Relaxed structures: amorphous SiO2/HfO2 with an oxide layer of 50% Sr and 50% Tc

Each slab has the added oxide between SiO2 below and HfO2 above. Learned potentials melted, quenched and relaxed it. DFT then relaxed only its middle, for up to 12 steps.

A slab (Hf24O114Si24Sr4Tc4), relaxed in r2SCAN:
170
Lattice="10.5 0 0 0 10.5 0 0 0 31" pbc="T T F"
O 4.976 3.59 5.456
O 7.311 4.863 5.507
O 5.118 6.359 5.516
O 6.064 8.851 5.568
O 5.819 0.955 5.657
O 8.28 0.032 5.788
O 0.345 1.408 5.835
O 8.697 2.614 5.762
O 3.318 1.573 5.934
Si 5.746 4.946 5.972
Si 4.845 2.131 6.208
Si 5.002 7.804 6.246
O 3.46 8.271 6.171
Si 6.719 10.214 6.193
Si 9.296 1.217 6.338
Si 8.514 4.124 6.32
O 9.864 5.05 6.265
Si 1.825 1.175 6.512
O 1.703 10.051 6.518
O 1.164 7.209 6.723
Si 2.095 8.552 6.998
Si 0.31 5.913 7.297
O 5.679 4.941 7.605
O 5.481 2.404 7.718
O 1.847 2.175 7.8
O 7.958 3.794 7.816
O 5.318 7.782 7.846
O 6.62 9.999 7.83
O 9.252 0.925 7.968
O 1.253 4.799 8.029
Si 6.4 3.652 8.289
O 9.771 6.56 8.322
O 2.117 8.838 8.596
Si 1.799 3.466 8.778
Si 5.643 9.071 8.779
O 8.858 8.914 8.996
Si 8.53 10.464 9.042
O 4.357 10.012 9.097
O 0.33 3.141 9.455
Si 9.574 7.571 9.579
Si 3.032 9.303 9.845
O 6.381 3.489 9.856
O 2.837 3.755 9.973
O 6.361 8.382 10.05
O 8.054 0.558 10.399
O 0.377 8.053 10.351
O 8.53 7.014 10.636
O 1.949 10.139 10.73
O 3.649 8.152 10.809
Si 10.175 3.262 10.911
O 8.76 4.115 10.94
Si 7.143 4.201 11.091
O 6.492 5.699 11.103
Si 6.995 7.245 11.078
O 9.957 1.744 11.33
Si 2.417 4.301 11.52
O 2.527 5.925 11.511
Si 0.816 9.169 11.481
O 0.804 4.048 11.781
Si 8.891 0.685 12.048
O 10.018 9.92 12.037
Si 3.008 7.349 12.121
O 6.703 3.303 12.363
O 1.681 8.252 12.496
O 6.857 7.807 12.555
O 3.229 3.681 12.713
O 7.599 10.316 12.697
O 8.704 1.856 13.333
O 3.842 7.148 13.456
Si 7.06 9.074 13.556
O 1.97 0.991 13.68
Si 7.572 2.908 13.713
Sr 4.329 1.927 13.916
O 7.884 4.421 14.377
O 5.732 9.328 14.398
O 0.545 9.264 14.483
O 8.291 8.585 14.567
Sr 2.153 5.308 14.671
O 6.499 2.526 14.839
Tc 1.627 10.453 14.994
O 10.338 6.503 15.097
O 4.653 4.19 15.161
O 6.064 6.35 15.203
Tc 6.295 4.637 15.421
Hf 4.49 7.951 15.42
O 3.146 9.694 15.461
Tc 9.292 7.677 15.796
O 2.73 7.171 15.992
O 0.829 0.797 16.235
O 3.502 1.747 16.203
O 2.002 3.889 16.564
O 8.213 6.867 16.787
O 10.096 8.761 16.816
O 6.695 4.367 17.018
O 4.824 7.876 17.312
Tc 3.051 2.754 17.558
O 4.115 4.13 17.98
Hf 2.655 7.663 17.993
O 0.995 6.531 18.226
Sr 0.052 4.343 18.292
O 1.602 2.326 18.467
Sr 0.002 0.325 18.573
O 4.035 1.812 18.811
O 1.383 8.954 18.964
O 3.527 6.391 19.221
O 3.827 9.2 19.323
O 6.45 2.226 19.417
O 6.205 5.769 19.423
O 9.149 5.909 19.444
O 9.152 9.075 19.393
O 6.406 9.338 19.385
O 9.64 2.357 19.546
Hf 5.388 3.96 19.737
Hf 10.394 7.534 19.705
Hf 5.271 7.618 19.706
Hf 5.286 0.457 19.842
O 1.44 4.213 20.533
O 1.429 0.629 20.729
Hf 7.989 2.248 20.916
Hf 7.836 5.851 20.928
Hf 7.904 9.305 20.941
Hf 2.515 9.443 20.898
Hf 0.572 2.455 21.047
Hf 2.652 5.776 20.989
O 1.458 7.47 21.032
O 6.917 4.024 21.113
O 6.767 7.573 21.115
O 6.8 0.539 21.212
O 4.14 4.288 21.223
O 4.081 0.276 21.381
O 4.074 7.507 21.405
O 9.33 0.664 21.461
O 9.453 3.772 21.534
O 9.247 7.529 21.456
O 2.819 2.276 23.064
O 8.07 2.272 23.063
O 2.822 5.769 23.059
O 8.069 5.774 23.059
O 2.819 9.286 23.056
O 8.068 9.284 23.055
O 0.095 2.275 23.262
O 5.345 2.271 23.253
O 0.092 5.771 23.256
O 5.343 5.767 23.26
O 0.092 9.276 23.253
O 5.341 9.271 23.256
Hf 4.226 0.522 23.545
Hf 9.476 0.524 23.547
Hf 4.232 7.52 23.546
Hf 9.479 7.524 23.543
Hf 4.226 4.018 23.55
Hf 9.478 4.021 23.551
Hf 6.81 2.269 24.645
Hf 1.564 5.771 24.642
Hf 6.814 5.768 24.644
Hf 1.563 9.276 24.64
Hf 6.814 9.273 24.642
Hf 1.563 2.273 24.65
O 2.852 0.524 25.018
O 8.101 0.521 25.02
O 2.854 4.023 25.022
O 8.102 4.023 25.019
O 2.856 7.525 25.012
O 8.106 7.525 25.012
O 0.41 0.521 25.074
O 5.659 0.522 25.071
O 0.414 4.025 25.077
O 5.662 4.017 25.075
O 0.417 7.524 25.065
O 5.667 7.519 25.071

A slab (Hf24O114Si24Sr4Tc4), relaxed in r2SCAN:
170
Lattice="10.5 0 0 0 10.5 0 0 0 32" pbc="T T F"
O 4.485 0.013 5.44
O 4.401 7.62 5.502
O 4.502 2.638 5.986
Si 3.951 9.093 6.038
O 2.312 8.982 6.08
O 3.802 5.15 6.182
Si 5.057 1.201 6.436
O 6.688 1.162 6.601
O 2.048 3.235 6.814
Si 3.596 3.694 6.83
Si 4.222 6.594 6.783
O 0.42 6.954 7.216
Si 1.615 8.083 7.289
O 10.227 4.294 7.439
O 8.996 0.065 7.488
O 5.656 6.439 7.525
O 4.698 9.013 7.502
O 8.428 6.353 7.715
O 2.917 7.122 7.698
Si 7.608 0.792 7.918
Si 0.862 3.185 7.914
O 4.47 0.941 7.954
Si 9.959 5.845 7.955
O 0.477 1.61 8.097
O 0.916 9.347 8.09
Si 10.395 0.1 8.351
O 4.059 3.789 8.378
Si 6.963 6.134 8.417
Si 5.059 10.08 8.65
O 6.933 4.547 8.708
O 8.03 2.126 8.789
O 6.671 10.283 8.816
O 1.39 3.783 9.341
Si 7.187 3.261 9.588
O 10.232 5.78 9.572
O 6.961 7.029 9.772
Si 4.181 3.229 9.901
O 10.24 0.007 9.986
O 4.391 9.461 9.952
O 5.74 2.742 10.058
O 3.471 1.792 10.266
Si 0.871 4.925 10.379
O 8.037 3.825 10.827
O 1.931 6.081 10.807
O 3.561 4.253 10.973
O 4.991 6.075 11.16
Si 6.347 6.911 11.268
Si 0.065 0.496 11.507
Si 4.403 8.942 11.497
Si 3.41 5.866 11.575
Si 3.235 1.205 11.736
O 9.684 1.873 11.712
O 1.65 0.872 11.819
O 0.363 4.271 11.777
O 3.333 7.78 11.813
O 5.927 8.393 11.82
O 7.378 6.032 12.201
O 3.982 10.337 12.231
Si 7.53 4.394 12.253
O 6.138 3.668 12.566
Si 10.119 3.149 12.7
O 10.201 9.938 12.653
O 3.703 2.26 12.903
Sr 1.077 7.79 12.894
O 8.712 3.866 13.239
O 2.932 5.625 13.164
Si 5.098 2.911 13.556
O 0.26 2.421 13.945
Sr 8.449 0.898 13.96
O 5.93 1.633 14.108
O 7.909 8.686 14.168
O 4.62 4.156 14.476
Sr 1.932 0.846 14.674
Si 3.478 5.312 14.694
O 9.957 6.922 14.779
O 2.078 8.731 14.863
O 4.636 9.46 15.046
O 7.279 6.196 15.155
O 3.961 6.803 15.227
Tc 8.38 7.453 15.225
Si 3.514 8.375 15.529
O 2.456 4.689 15.788
Hf 5.484 0.551 15.859
O 7.503 0.202 16.042
O 3.874 1.74 16.074
O 6.503 2.747 16.346
O 1.336 1.888 16.819
O 9.204 2.793 16.775
O 8.48 8.146 16.866
O 4.806 4.542 17.017
Hf 2.898 3.105 17.131
O 3.332 8.573 17.146
Tc 7.673 3.217 17.481
O 7.562 4.89 17.662
O 5.673 10.147 17.7
O 5.713 7.235 17.832
Sr 1.187 7.491 17.823
Hf 7.734 9.835 17.878
Tc 4.943 5.734 18.231
O 9.245 0.476 18.281
Hf 0.092 1.909 18.363
O 3.316 6.125 18.605
O 1.197 3.804 18.653
O 9.929 5.866 18.79
O 7.093 2.337 18.897
Hf 4.392 9.006 18.909
O 3.511 2.694 18.955
O 9.391 3.305 19.393
O 1.333 0.875 19.547
O 10.124 8.468 19.464
O 5.612 4.947 19.587
O 2.489 8.569 19.66
O 7.197 9.356 19.811
Tc 0.244 4.825 19.853
O 4.344 0.101 20.085
O 1.537 5.878 20.378
O 7.637 6.412 20.496
O 4.893 7.756 20.459
Hf 3.055 1.719 20.619
Hf 0.918 9.618 20.614
Hf 8.561 8.115 20.793
Hf 7.9 2.736 20.862
Hf 3.081 7.153 21.284
O 9.917 4.832 21.409
O 6.639 1.344 21.493
O 1.773 3.224 21.608
O 4.02 5.312 21.636
Hf 6.079 5.853 21.58
O 9.451 2.063 21.741
O 9.719 9.699 21.693
Hf 5.929 9.959 21.659
O 6.798 3.984 21.882
O 1.423 8.164 21.993
O 1.744 0.586 22.082
O 4.237 2.403 22.127
O 7.031 8.348 22.316
O 9.398 7.282 22.595
O 4.277 10.177 22.63
Hf 0.445 2.19 23.002
O 3.908 7.505 23.013
Hf 3.176 3.952 23.085
Hf 5.827 2.156 23.443
Hf 0.041 5.784 23.497
O 6.477 6.018 23.513
Hf 10.459 9.135 23.533
O 6.639 0.144 23.608
O 2.094 5.514 23.753
Hf 2.998 0.423 23.988
O 10.187 3.848 24.034
O 10.146 0.68 24.13
Hf 7.86 7.466 24.069
O 2.245 2.352 24.16
O 7.667 2.555 24.325
O 4.879 3.975 24.262
O 1.712 9.478 24.291
O 0.626 7.389 24.539
Hf 2.717 7.547 24.543
O 8.802 9.146 24.686
O 4.714 1.166 24.811
O 8.923 5.888 24.775
Hf 8.435 0.804 25.246
O 3.834 9.28 25.243
Hf 5.753 9.731 25.225
Hf 5.521 5.689 25.285
O 6.319 7.759 25.395
Hf 8.56 3.931 25.46
O 3.767 6.42 25.787
O 6.906 4.69 26.259
O 6.993 0.112 26.415
O 9.158 2.276 26.364

A slab (Hf24O114Si24Sr4Tc4), relaxed in r2SCAN:
170
Lattice="10.5 0 0 0 10.5 0 0 0 31" pbc="T T F"
O 0.985 2.749 5.337
O 1.237 5.369 5.464
O 4.037 5.784 5.535
O 2.121 0.061 5.711
O 10.129 0.573 5.712
O 2.299 7.861 5.689
O 9.185 4.072 5.92
Si 1.067 1.28 6.046
Si 0.334 4.105 6.034
O 6.572 4.59 6.023
Si 2.515 6.272 6.012
O 8.583 8.67 6.016
O 7.373 2.01 6.099
O 6.233 7.219 6.083
Si 5.492 5.781 6.349
Si 7.741 3.559 6.551
Si 1.964 9.177 6.586
Si 9.562 9.841 6.625
O 6.373 9.893 6.556
Si 7.108 8.425 6.715
Si 7.122 0.737 7.114
O 0.416 9.106 7.136
O 8.574 0.166 7.641
O 1.441 1.63 7.615
O 0.587 4.054 7.635
O 2.531 6.176 7.63
O 5.068 5.57 7.909
O 2.905 9.26 7.912
O 7.752 3.458 8.206
O 3.155 3.699 8.18
O 7.347 8.009 8.275
O 6.284 1.317 8.371
Si 1.657 3.068 8.352
Si 3.575 5.255 8.464
Si 7.116 2.402 9.279
Si 2.556 9.47 9.479
Si 7.568 8.334 9.827
O 2.946 0.464 9.997
O 8.266 1.509 9.98
O 1.482 2.993 9.977
O 3.608 5.732 9.978
O 1.052 9.248 10.004
O 9.041 8.875 10.137
O 6.462 9.485 10.124
O 3.599 8.459 10.246
O 6.32 3.127 10.488
O 7.257 7.045 10.79
Si 10.301 9.358 11.067
O 1.224 5.976 11.197
Si 2.808 5.757 11.345
O 10.004 0.451 11.521
Si 8.554 1.162 11.531
Si 3.337 0.601 11.561
O 4.957 0.685 11.574
Si 1.82 3.158 11.561
Si 6.095 10.03 11.591
O 9.214 5.591 11.711
Si 3.858 8.436 11.84
O 2.983 4.268 11.963
Si 6.697 3.243 12.101
Si 7.76 6.174 12.053
O 7.479 0.079 12.217
O 2.485 1.811 12.206
O 8.203 2.559 12.293
O 0.501 3.716 12.308
Si 0.181 5.349 12.325
O 3.412 6.944 12.328
O 5.38 8.739 12.325
O 6.806 4.878 12.392
O 10.459 8.531 12.393
O 2.988 9.715 12.408
O 5.674 2.737 13.161
O 7.647 6.856 13.53
O 0.418 5.999 13.756
Sr 9.588 7.959 14.398
O 4.523 5.33 14.594
Hf 6.396 5.499 14.718
Sr 2.557 6.595 14.7
Sr 4.384 2.861 15.006
O 4.851 8.376 15.22
O 10.047 3.877 15.692
O 6.56 3.862 15.857
O 4.181 0.463 16.096
O 2.326 8.835 16.054
Tc 3.963 9.278 16.344
O 1.812 5.289 16.496
O 6.59 6.326 16.489
O 9.904 9.985 16.509
O 9.97 6.507 16.582
Tc 10.09 4.854 17.044
O 4.349 3.65 17.378
Hf 6.184 4.738 17.64
O 8.522 4.574 17.784
O 4.432 8.818 17.946
Hf 2.887 4.824 18.02
O 8.397 8.458 18.108
Tc 9.828 9.422 18.102
O 4.498 6.064 18.205
O 0.661 4.152 18.341
O 0.784 8.494 18.276
O 9.837 0.39 19.14
Sr 1.038 2.176 19.591
O 6.071 3.507 19.551
O 6.641 6.037 19.63
O 3.024 3.55 19.732
O 2.448 6.083 19.725
Hf 4.585 7.332 19.734
O 3.077 0.882 19.841
O 9.828 6.249 19.916
O 6.19 0.546 20.003
O 6.255 8.552 19.997
Hf 4.582 2.318 20.193
Hf 8.028 7.443 20.204
O 2.971 8.513 20.2
O 9.702 8.694 20.204
Hf 1.05 7.565 20.326
Hf 6.421 4.725 21.238
O 8.194 3.815 21.311
O 0.967 3.836 21.359
Hf 2.765 4.836 21.362
Hf 9.804 4.908 21.433
Tc 6.324 10.058 21.405
Hf 2.824 10.168 21.377
O 4.56 6.282 21.524
Hf 9.798 10.29 21.462
O 0.937 1.003 21.747
O 4.59 3.705 21.681
O 7.813 9.005 21.718
O 1.062 9.07 21.679
O 7.984 0.87 21.847
O 4.834 9.203 21.836
O 4.678 1.071 21.877
O 1.119 6.329 21.912
O 8.019 6.337 21.87
O 2.808 5.142 23.495
O 6.317 5.147 23.491
O 9.815 5.146 23.498
O 2.81 10.39 23.494
O 6.319 10.393 23.491
O 9.82 10.393 23.487
O 2.813 2.414 23.693
O 6.316 2.418 23.683
O 9.814 2.42 23.685
O 2.823 7.667 23.69
O 6.322 7.67 23.682
O 9.825 7.668 23.69
Hf 1.062 1.3 23.976
Hf 4.565 1.302 23.979
Hf 8.067 1.302 23.972
Hf 1.072 6.55 23.984
Hf 4.572 6.553 23.977
Hf 8.072 6.553 23.978
Hf 2.814 3.885 25.079
Hf 6.317 3.887 25.073
Hf 9.814 3.886 25.078
Hf 2.823 9.136 25.079
Hf 6.324 9.135 25.074
Hf 9.825 9.138 25.074
O 4.564 5.177 25.445
O 1.066 10.424 25.448
O 4.568 10.427 25.447
O 8.076 10.427 25.442
O 1.06 2.733 25.505
O 4.568 2.737 25.504
O 8.063 2.736 25.501
O 1.066 5.175 25.455
O 8.063 5.178 25.451
O 1.076 7.983 25.511
O 4.578 7.985 25.505
O 8.071 7.986 25.503

A slab (Hf24O114Si24Sr4Tc4), relaxed in r2SCAN:
170
Lattice="10.5 0 0 0 10.5 0 0 0 31" pbc="T T F"
O 5.09 1.649 5.408
O 2.459 2.173 5.423
O 3.092 10.142 5.39
O 7.808 2.2 5.673
O 2.63 7.328 5.697
Si 3.602 1.123 5.893
O 6.095 4.151 5.934
O 10.441 2.784 5.988
Si 6.279 2.517 6.124
O 2.141 4.635 6.081
O 0.182 6.115 6.143
O 9.418 0.23 6.151
Si 3.26 8.761 6.24
Si 1.507 3.139 6.32
Si 9.194 1.832 6.449
Si 1.749 6.162 6.473
O 4.846 8.746 6.464
O 8.343 5.433 6.58
O 9.32 8.074 6.707
Si 6.777 5.261 6.925
O 6.265 6.781 6.88
O 7.219 9.412 7.003
Si 9.443 6.507 7.079
Si 8.832 9.543 7.104
Si 6.088 8.315 7.37
O 3.617 1.126 7.524
O 6.202 2.205 7.723
O 2.619 8.9 7.718
O 1.699 2.822 7.915
O 8.988 1.961 8.074
O 1.749 6.509 8.081
O 6.53 4.688 8.424
Si 3.077 2.262 8.551
O 9.324 9.931 8.602
O 4.138 3.494 8.651
O 9.465 6.393 8.711
Si 5.746 3.326 8.801
Si 2.61 7.685 8.793
O 5.972 8.357 9.003
O 3.969 6.852 9.106
Si 9.399 0.91 9.3
O 0.367 1.101 10.032
O 2.935 1.552 9.968
O 1.578 8.16 9.97
Si 5.061 7.601 10.099
O 6.069 3.004 10.344
Si 9.25 6.439 10.252
O 8.345 1.051 10.505
O 8.574 7.904 10.515
O 8.248 5.319 10.839
Si 1.73 1.075 10.911
O 5.846 6.526 10.998
O 0.148 6.29 11.092
O 4.313 8.675 11.053
Si 0.937 7.69 11.407
O 2.085 10.146 11.581
Si 7.066 5.87 11.83
Si 5.974 3.052 11.959
Si 8.21 0.906 12.138
Si 8.599 8.376 12.076
O 1.786 2.15 12.176
Si 3.206 8.994 12.227
O 2.229 7.642 12.345
O 10.256 8.524 12.276
O 4.41 2.979 12.395
O 7.907 9.784 12.403
O 6.891 1.833 12.519
O 6.554 4.499 12.534
O 7.797 7.06 12.747
O 9.506 1.353 12.947
Si 3.018 2.729 13.189
O 3.529 9.519 13.639
Sr 10.331 3.463 13.711
O 2.291 3.917 14.01
Sr 1.298 0.017 14.059
O 3.213 1.642 14.37
O 6.489 5.361 15.44
O 2.933 7.075 15.45
O 8.513 7.19 15.538
O 0.689 2.254 15.585
O 0.343 8.768 15.638
O 9.095 4.47 15.938
Hf 2.518 2.762 15.974
Tc 7.926 5.764 16.205
O 3.637 4.506 16.373
O 3.703 1.163 16.811
Tc 3.437 6.206 16.79
O 9.695 0.298 17.127
Tc 0.043 9.317 17.225
O 4.883 6.836 17.364
O 5.88 2.422 17.621
O 5.803 10.125 17.582
Sr 10.065 2.802 17.784
O 7.67 6 17.916
Tc 4.97 1.044 17.997
O 1.995 2.802 17.954
O 2.184 6.318 18.004
O 1.578 9.575 17.981
O 9.529 8.265 18.113
Sr 7.605 9.712 19.339
O 3.744 0.801 19.397
O 8.929 1.385 19.629
O 6.159 1.156 19.771
O 8.711 4.256 19.775
O 0.899 4.45 19.839
O 3.437 4.515 19.858
O 6.372 7.696 19.863
O 3.509 7.943 19.856
O 1.162 0.932 19.971
Hf 2.222 2.827 19.989
O 6.17 4.298 19.95
O 0.991 7.936 20
Hf 7.331 5.959 20.073
Hf 2.321 6.228 20.216
Hf 2.236 9.603 20.166
Hf 7.544 2.688 20.364
O 8.994 6.386 21.145
O 9.136 9.635 21.152
Hf 10.134 0.964 21.326
Hf 4.985 7.96 21.34
Hf 4.949 0.865 21.435
O 3.726 2.551 21.409
Hf 4.78 4.391 21.423
Hf 10.114 4.439 21.369
Hf 10.18 7.997 21.485
O 3.706 9.766 21.532
O 3.764 6.213 21.664
O 8.948 2.684 21.814
O 0.978 2.763 21.768
O 6.205 9.686 21.838
O 6.228 2.626 21.935
O 0.992 6.12 21.863
O 6.28 6.072 21.856
O 1.06 9.684 21.882
O 5.099 0.921 23.528
O 10.35 0.927 23.516
O 5.095 4.416 23.53
O 10.345 4.422 23.516
O 5.096 7.912 23.529
O 10.347 7.924 23.518
O 2.379 0.921 23.712
O 7.627 0.919 23.721
O 2.375 4.425 23.714
O 7.622 4.417 23.729
O 2.376 7.924 23.714
O 7.625 7.919 23.724
Hf 1.261 2.672 23.995
Hf 6.51 2.667 24.016
Hf 1.26 6.173 23.997
Hf 6.51 6.168 24.016
Hf 1.262 9.673 23.998
Hf 6.514 9.669 24.012
Hf 3.845 0.92 25.108
Hf 9.102 0.92 25.107
Hf 3.844 4.421 25.11
Hf 9.102 4.418 25.108
Hf 3.844 7.92 25.11
Hf 9.1 7.92 25.108
O 2.698 2.672 25.524
O 5.14 2.667 25.488
O 7.955 2.666 25.541
O 10.398 2.673 25.473
O 2.698 6.174 25.529
O 5.141 6.165 25.488
O 7.956 6.171 25.538
O 10.396 6.171 25.474
O 2.697 9.671 25.532
O 5.14 9.669 25.479
O 7.954 9.671 25.538
O 10.396 9.675 25.473

A slab (Hf24O114Si24Sr4Tc4), relaxed in r2SCAN:
170
Lattice="10.5 0 0 0 10.5 0 0 0 31" pbc="T T F"
O 4.387 8.602 5.408
O 2.157 7.042 5.548
O 7.006 9.18 5.573
O 1.742 9.541 5.626
O 4.971 0.527 5.818
O 9.665 8.575 5.835
Si 2.89 8.423 5.983
Si 5.517 9.542 6.124
O 10.315 5.756 6.227
O 5.868 2.868 6.262
O 2.182 4.626 6.287
O 7.888 6.806 6.331
O 10.125 0.453 6.355
O 8.047 4.34 6.432
Si 8.16 8.385 6.406
Si 0.329 9.527 6.445
Si 1.388 6 6.525
O 3.144 2.26 6.57
Si 4.702 1.822 6.729
O 0.4 2.81 6.746
Si 8.85 5.644 6.896
Si 1.938 3.24 7.05
Si 7.188 3.207 7.154
Si 9.874 1.693 7.327
O 8.286 2.009 7.309
O 3.113 8.473 7.6
O 5.635 9.435 7.738
O 8.072 8.752 8.001
O 0.643 9.047 7.983
O 1.496 6.551 8.056
O 4.987 1.571 8.322
O 8.966 5.626 8.519
Si 1.843 8.073 8.524
O 1.97 3.516 8.635
O 6.578 3.609 8.624
O 10.328 1.296 8.812
Si 6.776 9.222 8.864
Si 5.457 2.709 9.383
O 7.281 0.074 9.624
O 4.171 3.525 9.859
Si 2.63 3.088 10.031
O 6.14 8.298 10.036
Si 9.163 5.405 10.097
O 2.211 8.279 10.057
O 2.167 1.518 10.195
Si 0.561 1.172 10.252
O 8.575 3.96 10.604
O 0.218 5.529 10.561
O 5.928 2.016 10.742
O 8.357 6.582 10.834
O 0.225 10.237 10.891
Si 6.876 0.76 11.034
O 10.476 2.327 11.225
O 2.141 3.904 11.313
Si 2.638 7.97 11.589
Si 5.782 8.591 11.607
Si 9.013 2.806 11.658
Si 1.338 5.228 11.702
O 8.13 1.452 11.778
O 2.436 6.396 11.826
O 4.201 8.325 11.869
O 6.125 10.154 11.933
Si 8.342 7.236 12.313
O 9.431 8.436 12.359
Si 0.128 9.573 12.379
O 6.797 7.718 12.532
O 1.591 8.755 12.565
O 0.621 5.049 13.135
O 9.036 3.433 13.159
O 8.725 6.085 13.401
O 0.007 0.047 13.613
Si 9.668 4.827 13.815
O 3.147 3.11 14.683
Sr 9.468 1.718 15.285
O 9.781 4.432 15.35
Sr 1.169 9.07 15.331
O 3.592 9.511 15.255
O 6.318 10.018 15.348
O 2.651 5.702 15.357
O 7.282 7.119 15.576
O 8.998 9.29 15.589
Tc 2.892 4.151 15.984
O 10.188 7.029 16
Tc 4.953 9.711 16.294
Tc 8.633 7.797 16.372
O 0.575 0.648 16.54
O 1.501 3.532 16.858
O 4.364 4.138 16.953
O 5.153 8.257 17.208
O 4.706 0.561 17.326
Hf 10.11 4.935 17.364
Sr 6.127 5.884 17.583
O 9.029 3.234 17.688
O 8.563 6.114 17.662
O 1.374 5.941 17.897
O 8.106 8.554 17.893
O 1.606 8.937 17.861
Hf 0.896 0.223 18.337
Sr 4.921 2.51 18.927
Hf 1.811 7.364 19.07
O 2.488 1.169 19.282
O 7.094 1.497 19.379
O 10.383 1.742 19.535
O 6.892 4.269 19.458
O 3.901 6.653 19.48
O 9.945 9.801 19.514
Hf 8.485 2.931 19.634
O 10.386 4.383 19.607
O 3.123 3.968 19.707
O 6.484 6.971 19.714
O 10.3 7.231 19.68
O 3.64 9.061 19.703
Hf 8.576 8.252 19.916
O 6.438 9.321 19.868
Hf 1.451 2.978 20.104
Tc 5.049 8.131 20.327
O 4.889 1.283 21.039
O 1.74 6.627 21.027
Hf 6.768 0.514 21.106
Hf 3.348 5.346 21.141
Hf 6.863 5.386 21.146
Hf 3.083 0.274 21.163
Hf 10.196 0.406 21.248
Hf 10.322 5.734 21.152
O 8.484 6.735 21.292
O 8.544 1.575 21.403
O 8.535 4.224 21.539
O 1.523 1.605 21.591
O 8.499 9.494 21.59
O 1.48 9.555 21.584
O 1.481 4.261 21.695
O 5.102 4.372 21.652
O 4.972 6.954 21.66
O 4.915 9.396 21.712
O 3.27 0.146 23.302
O 6.765 0.149 23.305
O 10.271 0.151 23.302
O 3.263 5.401 23.307
O 6.765 5.397 23.306
O 10.263 5.4 23.306
O 3.266 2.872 23.493
O 6.762 2.872 23.497
O 10.264 2.874 23.5
O 3.264 8.121 23.503
O 6.768 8.119 23.494
O 10.26 8.123 23.5
Hf 1.515 3.99 23.786
Hf 5.013 3.991 23.788
Hf 8.512 3.989 23.788
Hf 1.513 9.237 23.785
Hf 5.017 9.237 23.787
Hf 8.514 9.239 23.785
Hf 3.267 1.402 24.884
Hf 6.763 1.404 24.888
Hf 10.266 1.402 24.886
Hf 3.261 6.651 24.893
Hf 6.764 6.653 24.89
Hf 10.259 6.652 24.891
O 1.518 0.106 25.257
O 5.018 0.109 25.259
O 8.518 0.112 25.253
O 1.518 2.548 25.309
O 5.012 2.553 25.316
O 8.512 2.552 25.315
O 1.512 5.356 25.262
O 5.011 5.359 25.263
O 8.512 5.359 25.261
O 1.508 7.798 25.315
O 5.017 7.801 25.314
O 8.51 7.804 25.321
